Relaxed structures: Pa-3 FeS2(100) on R-3c LaAlO3(01-12)

1 cell of FeS2(100) on 1 of LaAlO3(01-12), with [001] along [01-1-1]; the film is strained by −0.7% and −0.9% in the plane and +0.4% along its normal. The learned potential PET-MAD placed the film on the substrate, for up to three pairs of terminations. DFT then relaxed up to 6 Å on each side of the interface, with the rest of the substrate held and the rest of the film rigid, and the same atoms of each slab alone.

The interface (10 Al, 18 Fe, 10 La, 30 O and 36 S atoms), relaxed in r2SCAN+rVV10:
104
Lattice="5.3394 0 0 0 5.3496 0 0 0 57.6" pbc="T T F"
O 5.307 0.325 7.033
La 5.307 2.429 7.306
O 1.272 3.896 8.826
O 3.967 3.921 8.816
Al 5.299 5.266 8.826
O 1.316 1.389 9.067
O 3.975 1.41 9.069
Al 2.634 2.71 9.15
La 2.624 0.03 10.766
O 5.309 5.194 10.797
La 5.296 2.684 10.891
O 2.642 2.849 10.919
O 3.899 1.262 12.639
O 1.229 1.413 12.639
Al 5.309 0 12.745
Al 2.639 2.675 12.745
O 4.049 3.937 12.851
O 1.38 4.087 12.851
La 2.644 0 14.635
O 5.314 0.15 14.635
O 2.644 2.524 14.635
La 5.314 2.675 14.635
O 1.239 3.937 16.418
O 3.909 4.087 16.418
Al 5.319 0 16.524
Al 2.649 2.675 16.524
O 1.39 1.262 16.631
O 4.06 1.413 16.631
La 2.654 0 18.414
La 5.324 2.675 18.414
O 2.654 2.825 18.414
O 5.324 5.199 18.414
O 3.919 1.262 20.197
O 1.249 1.413 20.197
Al 5.328 0.003 20.32
Al 2.658 2.673 20.283
O 4.063 3.945 20.419
O 1.395 4.091 20.423
O 2.643 2.503 22.137
La 0.002 2.671 22.151
O 5.337 0.159 22.253
La 2.661 5.332 22.29
Al 2.678 2.65 23.907
O 4.006 3.958 23.947
O 1.353 3.977 24.006
Al 5.303 0.038 24.233
O 1.338 1.409 24.238
O 4.024 1.437 24.213
La 0.048 2.81 25.711
O 5.146 4.977 26.105
S 1.84 0.271 27.827
S 4.382 1.597 28.021
Fe 5.18 5.005 28.406
Fe 2.477 2.238 28.613
S 0.416 2.932 29.008
S 3.095 4.343 29.014
S 0.382 0.221 30.503
S 3.045 1.671 30.579
Fe 5.101 2.302 31.171
Fe 2.437 4.967 31.152
S 1.811 2.914 31.8
S 4.486 4.353 31.775
S 1.818 0.235 33.232
S 4.489 1.678 33.229
Fe 2.434 2.295 33.852
Fe 5.105 4.972 33.854
S 0.38 2.915 34.477
S 3.053 4.356 34.479
S 0.379 0.239 35.936
S 3.054 1.682 35.933
Fe 5.105 2.297 36.558
Fe 2.436 4.97 36.56
S 1.818 2.91 37.18
S 4.489 4.353 37.183
S 1.818 0.235 38.641
S 4.489 1.678 38.638
Fe 2.434 2.295 39.261
Fe 5.105 4.972 39.262
S 0.38 2.915 39.885
S 3.053 4.356 39.887
S 0.379 0.239 41.344
S 3.054 1.682 41.342
Fe 5.105 2.297 41.966
Fe 2.436 4.97 41.968
S 1.818 2.91 42.588
S 4.489 4.353 42.591
S 1.818 0.235 44.049
S 4.489 1.678 44.046
Fe 2.434 2.295 44.669
Fe 5.105 4.972 44.67
S 0.38 2.915 45.294
S 3.053 4.356 45.295
S 0.387 0.244 46.737
S 3.057 1.673 46.734
Fe 5.106 2.304 47.354
Fe 2.437 4.962 47.356
S 1.808 2.913 47.972
S 4.478 4.353 47.972
S 1.767 0.247 49.498
S 4.436 1.669 49.496
Fe 2.361 2.342 49.925
Fe 5.03 4.925 49.925
S 0.379 2.928 50.653
S 3.049 4.339 50.656

The strained slab of Pa-3 FeS2(100) alone (18 Fe and 36 S atoms), relaxed in r2SCAN+rVV10:
54
Lattice="5.3394 0 0 0 5.3496 0 0 0 35.84" pbc="T T F"
S 1.766 0.223 6.503
S 4.435 1.639 6.502
Fe 2.47 2.23 7.22
Fe 5.14 4.982 7.22
S 0.388 2.888 7.688
S 3.058 4.324 7.689
S 0.365 0.212 9.195
S 3.034 1.65 9.195
Fe 5.081 2.267 9.813
Fe 2.411 4.945 9.814
S 1.793 2.889 10.445
S 4.463 4.324 10.445
S 1.791 0.209 11.89
S 4.462 1.652 11.887
Fe 2.406 2.269 12.51
Fe 5.077 4.946 12.512
S 0.353 2.889 13.135
S 3.026 4.33 13.137
S 0.352 0.213 14.594
S 3.027 1.655 14.591
Fe 5.077 2.271 15.216
Fe 2.409 4.944 15.218
S 1.791 2.884 15.838
S 4.462 4.327 15.841
S 1.791 0.209 17.299
S 4.462 1.652 17.296
Fe 2.406 2.269 17.918
Fe 5.077 4.946 17.92
S 0.353 2.889 18.543
S 3.026 4.33 18.545
S 0.352 0.213 20.002
S 3.027 1.655 20
Fe 5.077 2.271 20.624
Fe 2.409 4.944 20.626
S 1.791 2.884 21.246
S 4.462 4.327 21.249
S 1.791 0.209 22.707
S 4.462 1.652 22.704
Fe 2.406 2.269 23.327
Fe 5.077 4.946 23.328
S 0.353 2.889 23.951
S 3.026 4.33 23.953
S 0.36 0.217 25.395
S 3.03 1.646 25.392
Fe 5.079 2.278 26.012
Fe 2.41 4.936 26.014
S 1.781 2.886 26.63
S 4.45 4.327 26.63
S 1.74 0.221 28.156
S 4.409 1.643 28.154
Fe 2.334 2.316 28.583
Fe 5.003 4.899 28.583
S 0.351 2.901 29.311
S 3.022 4.313 29.314
